Relaxed point defects in UCu2Si2 (I4/mmm)

Each is one defect in a periodic cell, named by the atoms that it adds and removes. Nearby atoms may have rearranged, and its site needn't be the most stable one. Unless it was free, the lattice is the bulk crystal's, which may come from another functional.

One interstitial H atom (Cu8HSi8U4, net moment 0.1 μB), relaxed in r2SCAN with the lattice free:
21
Lattice="2.009 2.0319 4.9817 -7.9716 -0.079 0.0059 5.9151 -5.9803 4.9795" pbc="T T T"
Cu -4.033 -2.016 2.499
Cu -0.036 -1.98 2.484
Cu -6.017 0.009 2.505
Cu -2.021 -0.048 2.489
Si -0.09 -3.992 3.788
Si 3.93 -3.953 3.788
Si -4.012 0.02 3.771
Si -0.034 0.037 3.792
U 1.902 -6.015 4.979
U 5.891 -5.967 4.969
U -2.037 -2.007 4.97
U 1.937 -1.971 4.966
H 3.935 -1.608 5.854
Si -0.073 -4.006 6.152
Si 3.914 -4.049 6.157
Si -0.028 0.001 6.161
Si -4.011 0.06 6.179
Cu 1.93 -3.954 7.454
Cu 5.902 -3.928 7.458
Cu -0.06 -2.006 7.456
Cu 3.928 -2.021 7.537
